Relaxed point defects in Ti2Ge3Si (Pmma)

Each is one defect in a periodic cell, named by the atoms that it adds and removes. Nearby atoms may have rearranged, and its site needn't be the most stable one. Unless it was free, the lattice is the bulk crystal's, which may come from another functional.

Pb in place of one Ti atom (Ge48PbSi16Ti31), relaxed in r2SCAN:
96
Lattice="7.2783 -7.2206 0 14.5567 0 0 29.1133 0 14.2516" pbc="T T T"
Ge 10.067 -5.305 0.772
Ge 20.871 -5.304 0.771
Ge 13.592 -1.914 0.772
Ge 17.345 -1.912 0.773
Ge 13.642 -5.423 0.883
Ge 17.297 -5.422 0.883
Ge 6.363 -1.795 0.884
Ge 10.018 -1.795 0.884
Ti 11.815 -7.219 1.555
Ti 15.469 -7.219 1.553
Ti 19.125 -7.219 1.555
Pb 22.745 -7.219 1.554
Ti 8.191 -3.586 1.569
Ti 11.83 -3.609 1.556
Ti 15.469 -3.631 1.57
Ti 19.108 -3.609 1.556
Ge 17.293 -7.219 3.589
Ge 28.202 -7.219 3.589
Si 15.469 -5.419 3.592
Si 19.101 -5.407 3.592
Si 26.394 -5.408 3.592
Ge 13.64 -3.623 3.595
Ge 17.298 -3.623 3.595
Ge 20.918 -3.595 3.595
Ge 24.577 -3.595 3.595
Si 11.823 -1.81 3.591
Si 19.116 -1.81 3.591
Si 22.747 -1.799 3.592
Ge 20.846 -7.219 3.692
Ge 24.649 -7.219 3.691
Si 22.748 -5.319 3.714
Si 15.469 -1.898 3.712
Ti 17.287 -5.42 5.626
Ti 20.92 -5.406 5.65
Ti 24.575 -5.406 5.649
Ti 28.208 -5.42 5.626
Ti 13.641 -1.811 5.649
Ti 17.297 -1.811 5.649
Ti 20.93 -1.797 5.626
Ti 24.565 -1.797 5.625
Ge 19.108 -3.609 6.245
Ge 26.387 -3.609 6.245
Ge 22.747 -7.219 6.279
Ge 26.392 -7.219 6.258
Ge 30.026 -7.219 6.259
Ge 33.659 -7.219 6.259
Ge 22.747 -3.596 6.253
Ge 30.026 -3.621 6.253
Ge 24.571 -7.219 8.032
Ge 28.205 -7.219 8.029
Ge 31.846 -7.219 8.029
Ge 35.481 -7.219 8.032
Ge 20.926 -3.604 8.02
Ge 24.569 -3.604 8.02
Ge 28.205 -3.614 8.02
Ge 31.847 -3.614 8.02
Ti 26.385 -5.413 8.648
Ti 30.026 -5.424 8.644
Ti 33.666 -5.413 8.648
Ti 37.304 -5.412 8.648
Ti 22.747 -1.794 8.644
Ti 26.388 -1.805 8.648
Ti 30.026 -1.805 8.648
Ti 33.663 -1.805 8.648
Ge 30.025 -7.219 10.676
Ge 33.676 -7.219 10.673
Ge 37.304 -7.219 10.671
Ge 40.932 -7.219 10.673
Si 28.204 -5.419 10.669
Si 31.848 -5.42 10.669
Si 35.487 -5.406 10.666
Si 39.121 -5.406 10.666
Ge 26.386 -3.609 10.659
Ge 30.026 -3.625 10.656
Ge 33.665 -3.609 10.659
Ge 37.304 -3.593 10.655
Si 24.569 -1.797 10.669
Si 28.209 -1.812 10.666
Si 31.843 -1.812 10.666
Si 35.482 -1.798 10.669
Ti 35.463 -7.219 12.678
Ti 39.144 -7.219 12.677
Ti 42.773 -7.22 12.7
Ti 46.391 -7.219 12.7
Ti 31.839 -3.63 12.667
Ti 35.49 -3.588 12.667
Ti 39.118 -3.588 12.667
Ti 42.768 -3.631 12.667
Ge 33.64 -5.404 13.315
Ge 37.304 -5.369 13.264
Ge 40.967 -5.404 13.315
Ge 30.026 -1.849 13.265
Ge 33.689 -1.814 13.316
Ge 40.919 -1.813 13.316
Ge 44.582 -5.415 13.377
Ge 37.304 -1.803 13.377

Pb in place of one Ge atom (Ge47PbSi16Ti32), relaxed in r2SCAN:
96
Lattice="7.2783 -7.2206 0 14.5567 0 0 29.1133 0 14.2516" pbc="T T T"
Ge 13.655 -5.415 0.878
Ge 17.278 -5.415 0.878
Ge 6.375 -1.812 0.881
Ge 10.001 -1.812 0.881
Ge 13.653 -1.798 0.881
Ge 17.28 -1.798 0.881
Ge 10.063 -5.415 1.045
Ge 20.87 -5.415 1.045
Ti 15.466 -3.609 1.539
Ti 8.188 -0.002 1.539
Ti 8.188 -3.603 1.586
Ti 11.844 -3.601 1.551
Ti 19.089 -3.601 1.551
Ti 4.566 -0.01 1.551
Ti 11.811 -0.01 1.551
Ti 15.466 -0.008 1.586
Si 15.466 -5.415 3.564
Si 19.097 -5.415 3.581
Si 22.745 -5.415 3.599
Si 26.393 -5.415 3.581
Ge 13.651 -3.608 3.57
Ge 17.282 -3.608 3.57
Ge 20.92 -3.605 3.59
Ge 24.57 -3.605 3.59
Si 11.827 -1.805 3.573
Si 15.466 -1.805 3.573
Si 19.106 -1.805 3.573
Si 22.745 -1.805 3.573
Ge 10.004 -0.002 3.57
Ge 13.642 -0.005 3.59
Ge 17.291 -0.005 3.59
Ge 20.929 -0.002 3.57
Ti 17.284 -5.415 5.596
Ti 20.922 -5.415 5.605
Ti 24.568 -5.415 5.605
Ti 28.206 -5.415 5.596
Ti 13.646 -1.807 5.603
Ti 17.287 -1.807 5.603
Ti 20.924 -1.803 5.603
Ti 24.565 -1.803 5.603
Ge 30.023 -7.219 6.233
Ge 19.104 -3.611 6.239
Ge 22.745 -3.609 6.243
Ge 26.385 -3.611 6.239
Ge 30.023 -3.612 6.233
Ge 15.466 -0.001 6.243
Ge 19.107 0 6.239
Ge 26.383 0 6.239
Ge 28.207 -7.219 8.006
Ge 31.84 -7.219 8.006
Ge 20.924 -3.61 8.011
Ge 24.565 -3.61 8.011
Ge 28.207 -3.612 8.006
Ge 31.84 -3.612 8.006
Ge 17.287 0 8.011
Ge 28.203 0 8.011
Ti 26.389 -5.415 8.639
Ti 33.657 -5.415 8.639
Ti 37.301 -5.415 8.65
Ti 22.745 -1.802 8.641
Ti 26.384 -1.805 8.632
Ti 30.023 -1.808 8.641
Ti 33.662 -1.805 8.632
Ti 30.023 -5.415 8.653
Si 28.205 -5.415 10.681
Si 31.841 -5.415 10.681
Si 35.461 -5.415 10.659
Si 39.141 -5.415 10.659
Ge 26.395 -3.609 10.662
Ge 30.023 -3.61 10.676
Ge 33.651 -3.609 10.662
Ge 37.301 -3.596 10.66
Si 24.57 -1.798 10.665
Si 28.198 -1.812 10.665
Si 31.849 -1.812 10.665
Si 35.476 -1.798 10.665
Ge 22.745 0 10.676
Ge 26.373 -0.002 10.662
Ge 30.023 -0.015 10.66
Ge 33.674 -0.002 10.662
Ti 42.758 -7.215 12.707
Ti 46.402 -7.215 12.707
Ti 31.845 -3.616 12.707
Ti 42.758 -3.616 12.707
Ti 35.412 -3.545 12.67
Ti 39.191 -3.545 12.67
Ti 28.134 -0.065 12.67
Ti 31.912 -0.065 12.67
Pb 37.301 -5.415 13.332
Ge 30.023 -1.81 13.346
Ge 37.301 -1.8 13.346
Ge 33.677 -5.415 13.393
Ge 40.926 -5.415 13.393
Ge 44.58 -5.415 13.357
Ge 33.662 -1.805 13.372
Ge 40.941 -1.805 13.372

Pb in place of one Si atom (Ge48PbSi15Ti32), relaxed in r2SCAN:
96
Lattice="7.2783 -7.2206 0 14.5567 0 0 29.1133 0 14.2516" pbc="T T T"
Ge 10.004 -5.414 0.85
Ge 13.647 -5.414 0.886
Ge 17.29 -5.414 0.887
Ge 20.935 -5.414 0.853
Ge 6.36 -1.782 0.867
Ge 10.022 -1.782 0.867
Ge 13.638 -1.825 0.867
Ge 17.3 -1.825 0.867
Ti 11.829 -7.216 1.532
Ti 15.469 -7.211 1.534
Ti 19.109 -7.217 1.531
Ti 11.829 -3.612 1.532
Ti 15.469 -3.617 1.534
Ti 19.109 -3.612 1.531
Ti 8.191 -3.53 1.458
Ti 15.469 -0.078 1.459
Ge 17.281 -7.213 3.567
Ge 28.214 -7.213 3.567
Si 15.469 -5.414 3.563
Si 19.103 -5.414 3.573
Pb 22.748 -5.414 3.569
Si 26.391 -5.414 3.574
Ge 13.656 -3.616 3.567
Ge 17.282 -3.615 3.567
Ge 20.835 -3.518 3.569
Ge 24.661 -3.518 3.568
Si 11.83 -1.803 3.564
Si 15.469 -1.806 3.551
Si 19.109 -1.804 3.564
Si 22.748 -1.802 3.55
Ge 13.557 -0.089 3.569
Ge 17.382 -0.09 3.569
Ti 17.283 -5.414 5.599
Ti 28.212 -5.414 5.6
Ti 13.654 -1.805 5.6
Ti 17.284 -1.805 5.601
Ti 20.932 -1.802 5.601
Ti 24.563 -1.803 5.601
Ti 20.845 -5.414 5.672
Ti 24.649 -5.414 5.674
Ge 30.026 -7.218 6.244
Ge 30.026 -3.61 6.244
Ge 22.747 -7.212 6.28
Ge 19.091 -3.595 6.26
Ge 22.747 -3.616 6.282
Ge 26.403 -3.595 6.259
Ge 19.125 -0.012 6.259
Ge 26.369 -0.013 6.259
Ge 20.92 -3.607 8.033
Ge 24.575 -3.608 8.031
Ge 28.212 -3.607 8.028
Ge 31.84 -3.607 8.029
Ge 17.296 0 8.03
Ge 20.933 -0.001 8.028
Ge 24.561 -0.001 8.029
Ge 28.199 0 8.031
Ti 26.392 -5.414 8.664
Ti 30.026 -5.414 8.661
Ti 33.66 -5.414 8.663
Ti 37.304 -5.414 8.662
Ti 22.747 -1.804 8.665
Ti 26.387 -1.804 8.665
Ti 30.026 -1.803 8.665
Ti 33.665 -1.804 8.665
Ge 30.026 -7.218 10.688
Ge 33.663 -7.218 10.687
Ge 40.945 -7.219 10.687
Si 28.208 -5.414 10.688
Si 31.844 -5.414 10.687
Si 35.482 -5.414 10.687
Si 39.126 -5.414 10.687
Ge 26.389 -3.609 10.687
Ge 30.026 -3.611 10.688
Ge 33.663 -3.61 10.687
Ge 37.304 -3.608 10.687
Si 24.568 -1.803 10.689
Si 28.205 -1.804 10.689
Si 31.846 -1.804 10.689
Si 35.483 -1.803 10.689
Ge 30.026 0.001 10.687
Ti 42.763 -7.216 12.709
Ti 46.401 -7.216 12.709
Ti 31.844 -3.612 12.709
Ti 35.482 -3.606 12.708
Ti 39.125 -3.607 12.708
Ti 42.763 -3.612 12.709
Ti 28.204 -0.001 12.708
Ti 31.847 0 12.709
Ge 37.303 -5.414 13.339
Ge 33.665 -1.804 13.342
Ge 40.943 -1.804 13.341
Ge 33.662 -5.414 13.357
Ge 40.946 -5.414 13.354
Ge 44.582 -5.414 13.366
Ge 30.026 -1.809 13.354
Ge 37.304 -1.799 13.354
